Relaxed structures from a DFT study of SiMe3(OH) adsorbed on bare CoSi2(111), ending in a Si-Co-Si trilayer

They can include metastable forms and reference structures, such as a clean host or a free molecule. Learned potentials proposed many of the starting structures, and made any amorphous part.

A slab (C3Co27H10OSi55), relaxed in r2SCAN+rVV10 with the first 27 atoms held:
96
Lattice="11.2586 0 0 -5.6293 9.7502 0 0 0 29" pbc="T T F"
Si 0 0 5
Si 3.753 0 5
Si 7.506 0 5
Si -1.876 3.25 5
Si 1.876 3.25 5
Si 5.629 3.25 5
Si -3.753 6.5 5
Si 0 6.5 5
Si 3.753 6.5 5
Co 0 2.167 5.766
Co 3.753 2.167 5.766
Co 7.506 2.167 5.766
Co -1.876 5.417 5.766
Co 1.876 5.417 5.766
Co 5.629 5.417 5.766
Co -3.753 8.667 5.766
Co 0 8.667 5.766
Co 3.753 8.667 5.766
Si 1.876 1.083 6.532
Si 5.629 1.083 6.532
Si 9.382 1.083 6.532
Si 0 4.333 6.532
Si 3.753 4.333 6.532
Si 7.506 4.333 6.532
Si -1.876 7.583 6.532
Si 1.876 7.583 6.532
Si 5.629 7.583 6.532
Si 0.002 2.161 8.031
Si 3.746 2.174 8.043
Si 7.522 2.174 8.042
Si -1.874 5.403 8.04
Si 1.882 5.403 8.041
Si 5.636 5.414 8.04
Si -3.763 8.668 8.041
Si 3.772 8.669 8.043
Si 0.005 8.668 8.051
Co 1.869 1.086 8.837
Co 5.635 1.092 8.842
Co 9.398 1.085 8.839
Co 0.004 4.313 8.836
Co -1.881 7.58 8.841
Co 1.89 7.581 8.841
Co 3.758 4.334 8.852
Co 7.513 4.333 8.854
Co 5.635 7.577 8.854
Si 3.752 0.001 9.57
Si 7.516 0.001 9.582
Si -1.873 3.245 9.647
Si 1.883 3.246 9.641
Si 5.635 3.261 9.642
Si 0.004 6.492 9.555
Si 3.765 6.495 9.647
Si 7.504 6.495 9.65
Si -5.625 9.745 9.646
Si 1.871 1.083 11.127
Si 5.643 1.113 11.144
Si 9.405 1.085 11.13
Si 0.008 4.289 11.125
Si 3.761 4.333 11.144
Si 7.519 4.331 11.148
Si -1.875 7.569 11.149
Si 1.896 7.571 11.149
Si 5.642 7.576 11.148
Co 3.769 0.002 11.845
Co 0.009 6.467 11.818
Co 7.51 0.002 11.861
Co 1.882 3.238 11.942
Co 5.639 3.26 11.947
Co -5.62 9.749 11.947
Co -1.867 3.237 11.951
Co -3.741 6.497 11.957
Co 3.76 6.498 11.953
Si 3.756 2.16 12.55
Si 0.011 8.658 12.506
Si 0.006 2.162 12.615
Si 7.512 2.157 12.573
Si -1.853 5.408 12.569
Si 1.869 5.409 12.562
Si 5.634 5.421 12.609
Si -3.737 8.677 12.568
Si 3.753 8.673 12.56
H -0.083 7.245 14.301
O -0.021 8.223 14.326
H 5.548 1.492 15.043
H 8.217 0.017 15.364
H 4.052 0.766 15.643
C 5.125 0.856 15.826
H 2.63 8.086 15.899
Si 0.319 8.958 15.874
C 2.154 9.055 16.069
H 5.269 1.37 16.78
H -1.535 7.657 16.858
H -0.01 6.767 16.978
C -0.465 7.758 17.052
H 2.408 9.383 17.081
H -0.34 8.097 18.083

A slab (C3Co27H10OSi55), relaxed in r2SCAN+rVV10 with the first 27 atoms held:
96
Lattice="11.2586 0 0 -5.6293 9.7502 0 0 0 29" pbc="T T F"
Si 0 0 5
Si 3.753 0 5
Si 7.506 0 5
Si -1.876 3.25 5
Si 1.876 3.25 5
Si 5.629 3.25 5
Si -3.753 6.5 5
Si 0 6.5 5
Si 3.753 6.5 5
Co 0 2.167 5.766
Co 3.753 2.167 5.766
Co 7.506 2.167 5.766
Co -1.876 5.417 5.766
Co 1.876 5.417 5.766
Co 5.629 5.417 5.766
Co -3.753 8.667 5.766
Co 0 8.667 5.766
Co 3.753 8.667 5.766
Si 1.876 1.083 6.532
Si 5.629 1.083 6.532
Si 9.382 1.083 6.532
Si 0 4.333 6.532
Si 3.753 4.333 6.532
Si 7.506 4.333 6.532
Si -1.876 7.583 6.532
Si 1.876 7.583 6.532
Si 5.629 7.583 6.532
Si 0.015 2.174 8.042
Si 3.753 2.167 8.031
Si 7.501 2.171 8.04
Si -1.872 5.412 8.04
Si 1.877 5.398 8.042
Si 5.635 5.399 8.043
Si -3.735 8.669 8.043
Si -0.006 8.668 8.041
Si 3.76 8.662 8.051
Co 1.891 1.088 8.838
Co 5.619 1.09 8.835
Co 9.391 1.089 8.841
Co 3.756 4.318 8.839
Co 1.876 7.572 8.84
Co 5.644 7.574 8.843
Co 0.002 4.33 8.855
Co 7.513 4.327 8.854
Co -1.868 7.579 8.852
Si 0.009 0 9.574
Si 7.505 0 9.552
Si 1.88 3.248 9.647
Si 5.633 3.249 9.646
Si -1.871 3.254 9.65
Si -3.736 6.489 9.642
Si -0.001 6.491 9.647
Si 3.756 6.491 9.58
Si -1.874 9.746 9.641
Si 1.897 1.088 11.129
Si 5.606 1.098 11.123
Si 9.39 1.09 11.15
Si 0.007 4.326 11.148
Si 3.76 4.311 11.13
Si 7.517 4.322 11.148
Si -1.861 7.575 11.144
Si 1.875 7.572 11.148
Si 5.668 7.557 11.145
Co 7.49 0.008 11.814
Co -5.62 9.735 11.85
Co 3.756 0 11.942
Co 1.887 3.242 11.949
Co 5.63 3.247 11.949
Co -3.733 6.487 11.946
Co 3.769 6.495 11.859
Co -1.868 3.241 11.957
Co 0.011 6.495 11.953
Si 3.751 8.661 12.506
Si 0.012 2.148 12.571
Si 7.499 2.149 12.567
Si 3.757 2.163 12.615
Si -1.864 5.41 12.609
Si 1.893 5.413 12.56
Si 5.629 5.415 12.571
Si -3.749 8.667 12.551
Si 0.009 8.678 12.562
O 3.381 8.9 14.325
H 2.562 9.438 14.298
H 6.017 7.433 15.037
H 3.397 5.871 15.374
H -5.11 9.089 15.64
C 5.684 8.118 15.822
H 1.926 6.686 15.909
Si 3.846 8.24 15.874
C 3.003 6.608 16.077
H 6.058 7.731 16.774
H 9.292 0.75 16.853
H 2.124 9.633 16.98
H 3.16 6.227 17.09
C 3.21 9.526 17.05
H 3.442 9.25 18.081

A slab (C3Co27H10OSi55), relaxed in r2SCAN+rVV10 with the first 27 atoms held:
96
Lattice="11.2586 0 0 -5.6293 9.7502 0 0 0 29" pbc="T T F"
Si 0 0 5
Si 3.753 0 5
Si 7.506 0 5
Si -1.876 3.25 5
Si 1.876 3.25 5
Si 5.629 3.25 5
Si -3.753 6.5 5
Si 0 6.5 5
Si 3.753 6.5 5
Co 0 2.167 5.766
Co 3.753 2.167 5.766
Co 7.506 2.167 5.766
Co -1.876 5.417 5.766
Co 1.876 5.417 5.766
Co 5.629 5.417 5.766
Co -3.753 8.667 5.766
Co 0 8.667 5.766
Co 3.753 8.667 5.766
Si 1.876 1.083 6.532
Si 5.629 1.083 6.532
Si 9.382 1.083 6.532
Si 0 4.333 6.532
Si 3.753 4.333 6.532
Si 7.506 4.333 6.532
Si -1.876 7.583 6.532
Si 1.876 7.583 6.532
Si 5.629 7.583 6.532
Si 0.002 2.152 8.04
Si 3.758 2.153 8.041
Si 7.512 2.163 8.04
Si -1.887 5.418 8.041
Si 5.648 5.419 8.043
Si -3.751 8.66 8.031
Si -0.006 8.674 8.043
Si 3.77 8.674 8.042
Si 1.882 5.418 8.051
Co 1.88 1.063 8.836
Co -0.005 4.33 8.841
Co 3.767 4.33 8.841
Co -1.885 7.585 8.837
Co 1.882 7.592 8.842
Co 5.644 7.585 8.839
Co 5.634 1.084 8.852
Co 9.389 1.083 8.854
Co 7.511 4.327 8.854
Si 7.511 0.011 9.642
Si 1.88 3.242 9.553
Si 5.641 3.245 9.648
Si 9.38 3.244 9.65
Si -3.75 6.494 9.646
Si -0.001 6.501 9.569
Si 3.762 6.5 9.585
Si -5.626 9.744 9.647
Si -1.87 9.746 9.64
Si 1.883 1.037 11.125
Si 5.638 1.083 11.144
Si 9.395 1.081 11.148
Si 0.001 4.318 11.149
Si 3.772 4.32 11.149
Si 7.517 4.325 11.149
Si -1.884 7.582 11.127
Si 1.891 7.613 11.144
Si 5.651 7.583 11.13
Co 1.885 3.216 11.816
Co 0.015 6.502 11.842
Co 7.515 0.009 11.947
Co -3.745 6.498 11.947
Co 3.755 6.501 11.866
Co -1.871 9.738 11.941
Co -1.865 3.247 11.956
Co 5.636 3.247 11.954
Co -5.621 9.736 11.951
Si 1.886 5.406 12.506
Si 0.002 8.66 12.548
Si 0.023 2.157 12.569
Si 3.745 2.158 12.561
Si 7.51 2.17 12.609
Si -1.861 5.426 12.566
Si 5.628 5.422 12.563
Si -3.747 8.661 12.615
Si 3.759 8.656 12.575
H 1.758 3.987 14.292
O 1.834 4.964 14.323
H 1.808 7.979 15.034
H 4.446 6.445 15.402
H 0.291 7.284 15.617
C 1.363 7.354 15.813
Si 2.152 5.691 15.878
H 4.443 4.77 15.956
C 3.985 5.75 16.107
H 0.25 4.43 16.818
H 1.504 7.87 16.767
H 1.752 3.506 16.974
C 1.317 4.507 17.037
H 4.229 6.084 17.12
H 1.425 4.843 18.071

A slab (C3Co27H10OSi55), relaxed in r2SCAN+rVV10 with the first 27 atoms held:
96
Lattice="11.2586 0 0 -5.6293 9.7502 0 0 0 29" pbc="T T F"
Si 0 0 5
Si 3.753 0 5
Si 7.506 0 5
Si -1.876 3.25 5
Si 1.876 3.25 5
Si 5.629 3.25 5
Si -3.753 6.5 5
Si 0 6.5 5
Si 3.753 6.5 5
Co 0 2.167 5.766
Co 3.753 2.167 5.766
Co 7.506 2.167 5.766
Co -1.876 5.417 5.766
Co 1.876 5.417 5.766
Co 5.629 5.417 5.766
Co -3.753 8.667 5.766
Co 0 8.667 5.766
Co 3.753 8.667 5.766
Si 1.876 1.083 6.532
Si 5.629 1.083 6.532
Si 9.382 1.083 6.532
Si 0 4.333 6.532
Si 3.753 4.333 6.532
Si 7.506 4.333 6.532
Si -1.876 7.583 6.532
Si 1.876 7.583 6.532
Si 5.629 7.583 6.532
Si -0.007 2.174 8.043
Si 3.769 2.174 8.042
Si 7.508 2.161 8.031
Si -1.871 5.403 8.041
Si 1.883 5.413 8.04
Si 5.632 5.402 8.04
Si 0.019 8.669 8.043
Si 3.743 8.668 8.041
Si -3.748 8.668 8.051
Co 1.882 1.092 8.842
Co 5.645 1.085 8.839
Co 9.374 1.085 8.837
Co 7.509 4.313 8.836
Co -1.862 7.58 8.841
Co 5.624 7.58 8.841
Co 0.005 4.334 8.852
Co 3.76 4.333 8.854
Co 1.882 7.577 8.854
Si -0.001 0 9.571
Si 3.763 0 9.581
Si -1.87 3.246 9.641
Si 5.633 3.245 9.647
Si 1.882 3.261 9.642
Si -3.749 6.492 9.554
Si 0.012 6.495 9.647
Si 3.751 6.494 9.65
Si 1.881 9.745 9.646
Si 1.89 1.113 11.144
Si 5.653 1.084 11.13
Si 9.377 1.082 11.127
Si 0.008 4.333 11.145
Si 3.766 4.331 11.148
Si 7.514 4.288 11.125
Si -1.857 7.57 11.149
Si 1.888 7.575 11.148
Si 5.63 7.568 11.149
Co 0.016 0.001 11.846
Co 7.514 6.466 11.817
Co 3.756 0.002 11.86
Co 9.388 3.237 11.942
Co 1.886 3.259 11.947
Co 1.886 9.748 11.947
Co 5.639 3.237 11.951
Co 0.006 6.497 11.953
Co 3.765 6.497 11.957
Si -3.742 8.656 12.506
Si 0.003 2.159 12.55
Si 3.759 2.156 12.572
Si 7.512 2.161 12.616
Si -1.885 5.408 12.563
Si 1.881 5.42 12.609
Si 5.652 5.408 12.569
Si 0 8.672 12.559
Si 3.769 8.676 12.568
H -3.816 7.239 14.296
O -3.769 8.217 14.326
H 1.786 1.483 15.045
H 4.463 0.019 15.362
H 0.293 0.748 15.639
C 1.364 0.844 15.826
H -1.118 8.09 15.904
Si -3.432 8.951 15.875
C -1.598 9.058 16.07
H 1.502 1.359 16.781
H 5.981 7.641 16.865
H -3.748 6.758 16.977
C -4.208 7.747 17.053
H -1.346 9.391 17.081
H -4.08 8.085 18.084

A slab (C3Co27H10OSi55), relaxed in r2SCAN+rVV10 with the first 27 atoms held:
96
Lattice="11.2586 0 0 -5.6293 9.7502 0 0 0 29" pbc="T T F"
Si 0 0 5
Si 3.753 0 5
Si 7.506 0 5
Si -1.876 3.25 5
Si 1.876 3.25 5
Si 5.629 3.25 5
Si -3.753 6.5 5
Si 0 6.5 5
Si 3.753 6.5 5
Co 0 2.167 5.766
Co 3.753 2.167 5.766
Co 7.506 2.167 5.766
Co -1.876 5.417 5.766
Co 1.876 5.417 5.766
Co 5.629 5.417 5.766
Co -3.753 8.667 5.766
Co 0 8.667 5.766
Co 3.753 8.667 5.766
Si 1.876 1.083 6.532
Si 5.629 1.083 6.532
Si 9.382 1.083 6.532
Si 0 4.333 6.532
Si 3.753 4.333 6.532
Si 7.506 4.333 6.532
Si -1.876 7.583 6.532
Si 1.876 7.583 6.532
Si 5.629 7.583 6.532
Si 0.006 2.163 8.041
Si 3.757 2.162 8.041
Si 7.511 2.162 8.041
Si -1.87 5.412 8.043
Si 1.882 5.412 8.042
Si 5.634 5.412 8.042
Si -3.747 8.664 8.042
Si 0.006 8.664 8.042
Si 3.759 8.664 8.042
Co 1.881 1.079 8.844
Co 5.634 1.08 8.843
Co 9.389 1.079 8.844
Co 0.006 4.329 8.843
Co 3.757 4.328 8.844
Co 7.51 4.328 8.843
Co -1.87 7.58 8.843
Co 1.882 7.58 8.842
Co 5.635 7.581 8.843
Si -1.871 3.246 9.633
Si 1.881 3.245 9.638
Si 5.634 3.246 9.635
Si -3.748 6.496 9.63
Si 0.006 6.496 9.634
Si 3.758 6.496 9.632
Si -5.624 9.747 9.638
Si -1.872 9.746 9.636
Si 1.881 9.747 9.632
Si 1.886 1.075 11.14
Si 5.639 1.077 11.138
Si 9.394 1.075 11.14
Si 0.012 4.325 11.138
Si 3.764 4.324 11.139
Si 7.515 4.324 11.138
Si -1.864 7.576 11.139
Si 1.888 7.576 11.138
Si 5.64 7.577 11.139
Co -1.867 3.243 11.927
Co 1.885 3.241 11.934
Co 5.638 3.243 11.932
Co -3.743 6.493 11.922
Co 0.012 6.495 11.932
Co 3.763 6.492 11.925
Co -5.621 9.743 11.935
Co -1.867 9.743 11.932
Co 1.884 9.743 11.926
Si 0.006 2.163 12.593
Si 3.759 2.16 12.593
Si 7.513 2.161 12.589
Si -1.868 5.412 12.572
Si 1.885 5.407 12.583
Si 5.637 5.412 12.587
Si -3.746 8.661 12.59
Si 0.004 8.665 12.586
Si 3.756 8.66 12.591
H 0.573 6.797 14.586
H -2.419 7.065 15.193
H -1.013 4.321 15.37
O 0.739 6.96 15.524
C -2.054 7.309 16.195
H -1.929 8.394 16.246
C -0.679 4.587 16.378
H 0.255 4.053 16.567
Si -0.445 6.431 16.561
H -2.838 7.027 16.903
H -1.43 4.207 17.077
C 0.18 6.861 18.257
H 0.34 7.937 18.351
H 1.133 6.364 18.456
H -0.526 6.556 19.032

A slab (C3Co27H10OSi55), relaxed in rev-vdW-DF2 with the first 27 atoms held:
96
Lattice="11.3464 0 0 -5.6732 9.8263 0 0 0 29.2262" pbc="T T F"
Si 0 0 5.039
Si 3.782 0 5.039
Si 7.564 0 5.039
Si -1.891 3.275 5.039
Si 1.891 3.275 5.039
Si 5.673 3.275 5.039
Si -3.782 6.551 5.039
Si 0 6.551 5.039
Si 3.782 6.551 5.039
Co 0 2.184 5.811
Co 3.782 2.184 5.811
Co 7.565 2.184 5.811
Co -1.891 5.459 5.811
Co 1.891 5.459 5.811
Co 5.673 5.459 5.811
Co -3.782 8.735 5.811
Co 0 8.735 5.811
Co 3.782 8.735 5.811
Si 1.891 1.091 6.583
Si 5.673 1.091 6.583
Si 9.455 1.091 6.583
Si 0 4.367 6.583
Si 3.782 4.367 6.583
Si 7.564 4.367 6.583
Si -1.891 7.642 6.583
Si 1.891 7.642 6.583
Si 5.673 7.642 6.583
Si 0.015 2.192 8.103
Si 3.781 2.185 8.091
Si 7.558 2.189 8.102
Si 1.891 5.44 8.104
Si 5.678 5.441 8.104
Si -1.887 5.456 8.103
Si -3.764 8.738 8.105
Si -0.007 8.737 8.103
Si 3.79 8.729 8.116
Co 1.905 1.098 8.91
Co 5.659 1.101 8.907
Co 9.464 1.099 8.911
Co 0.002 4.365 8.927
Co 3.784 4.352 8.911
Co 7.57 4.362 8.927
Co -1.883 7.639 8.925
Co 1.889 7.63 8.91
Co 5.69 7.633 8.912
Si 7.563 0.001 9.635
Si 0.009 0 9.664
Si -1.885 3.28 9.736
Si 1.894 3.274 9.736
Si 5.676 3.276 9.734
Si -3.764 6.54 9.731
Si -0.001 6.542 9.734
Si 3.786 6.543 9.669
Si -1.89 9.823 9.73
Si 1.907 1.096 11.223
Si 5.646 1.109 11.216
Si 9.462 1.101 11.238
Si 0.006 4.361 11.242
Si 3.788 4.35 11.224
Si 7.574 4.358 11.242
Si -1.878 7.637 11.239
Si 1.887 7.632 11.236
Si 5.717 7.615 11.229
Co 7.545 0.01 11.914
Co 3.783 0.001 12.048
Co 3.799 6.552 11.966
Co 5.679 9.81 11.958
Co -1.883 3.269 12.06
Co 1.899 3.269 12.055
Co 5.672 3.276 12.054
Co -3.761 6.538 12.053
Co 0.009 6.547 12.056
Si 3.779 8.733 12.626
Si 0.008 2.164 12.711
Si 3.784 2.182 12.748
Si 7.557 2.169 12.701
Si -1.879 5.453 12.749
Si 1.907 5.459 12.697
Si 5.671 5.463 12.711
Si -3.782 8.735 12.695
Si 0.007 8.746 12.698
H 2.501 9.501 14.403
O 3.356 9 14.474
H 5.971 7.501 15.187
H 3.307 5.974 15.514
H -5.218 9.166 15.799
C 5.649 8.193 15.982
Si 3.801 8.342 16.04
H 1.847 6.807 16.097
C 2.934 6.71 16.243
H 6.023 7.796 16.939
H 9.324 0.79 17.025
C 3.181 9.642 17.225
H 2.089 9.765 17.152
H 3.108 6.308 17.254
H 3.412 9.359 18.263

A slab (C3Co27H10OSi55), relaxed in vdW-DF2 with the first 27 atoms held:
96
Lattice="11.6053 0 0 -5.8027 10.0505 0 0 0 29.8932" pbc="T T F"
Si 0 0 5.154
Si 3.869 0 5.154
Si 7.737 0 5.154
Si -1.934 3.35 5.154
Si 1.934 3.35 5.154
Si 5.802 3.35 5.154
Si -3.869 6.7 5.154
Si 0 6.7 5.154
Si 3.869 6.7 5.154
Co 0 2.234 5.944
Co 3.869 2.234 5.944
Co 7.737 2.234 5.944
Co -1.934 5.584 5.944
Co 1.934 5.584 5.944
Co 5.802 5.584 5.944
Co -3.869 8.934 5.944
Co 0 8.934 5.944
Co 3.869 8.934 5.944
Si 1.934 1.116 6.733
Si 5.802 1.116 6.733
Si 9.671 1.116 6.733
Si 0 4.466 6.733
Si 3.869 4.466 6.733
Si 7.737 4.466 6.733
Si -1.934 7.817 6.733
Si 1.934 7.817 6.733
Si 5.802 7.817 6.733
Si 0.01 2.233 8.281
Si 3.872 2.232 8.278
Si 7.74 2.231 8.282
Si -1.928 5.58 8.283
Si 1.94 5.575 8.281
Si 5.808 5.575 8.281
Si -3.858 8.933 8.281
Si 0.004 8.933 8.281
Si 3.876 8.929 8.289
Co 1.942 1.116 9.125
Co 5.803 1.117 9.123
Co 9.679 1.116 9.12
Co 0.007 4.463 9.128
Co 3.873 4.462 9.126
Co 7.742 4.462 9.128
Co -1.927 7.816 9.129
Co 1.938 7.81 9.12
Co 5.813 7.811 9.118
Si 1.94 10.047 9.945
Si -1.928 3.349 9.968
Si 1.94 3.347 9.974
Si 5.807 3.347 9.973
Si -3.86 6.696 9.968
Si 0.004 6.696 9.97
Si 3.875 6.699 9.958
Si -5.797 10.046 9.955
Si -1.929 10.049 9.973
Si 1.947 1.112 11.501
Si 5.808 1.114 11.499
Si 9.684 1.118 11.499
Si 0.013 4.46 11.504
Si 3.88 4.462 11.503
Si 7.75 4.459 11.505
Si -1.921 7.81 11.505
Si 1.939 7.805 11.497
Si 5.828 7.803 11.491
Co -1.922 3.346 12.325
Co 1.945 3.345 12.332
Co 5.812 3.346 12.331
Co -3.853 6.692 12.326
Co 0.01 6.693 12.328
Co 3.882 6.704 12.315
Co -5.794 10.039 12.309
Co -1.925 10.045 12.33
Co 1.945 10.044 12.295
Si 7.744 2.224 13.047
Si 0.011 8.933 13.05
Si 3.874 8.938 13.028
Si 0.003 2.222 13.055
Si 3.874 2.23 13.06
Si -1.928 5.58 13.061
Si 1.944 5.586 13.051
Si 5.807 5.584 13.053
Si -3.866 8.93 13.051
H 2.529 9.593 15.615
O 3.452 9.297 15.662
H 5.936 7.478 15.758
H 3.142 6.154 16.097
H 6.318 8.992 16.587
C 5.775 8.047 16.678
C 2.969 6.73 17.011
Si 3.945 8.343 16.988
H 1.893 6.912 17.089
H 6.221 7.479 17.5
H 3.26 6.106 17.862
H 10.003 0.212 18.566
C 3.656 9.315 18.58
H 2.596 9.539 18.725
H 3.994 8.746 19.451
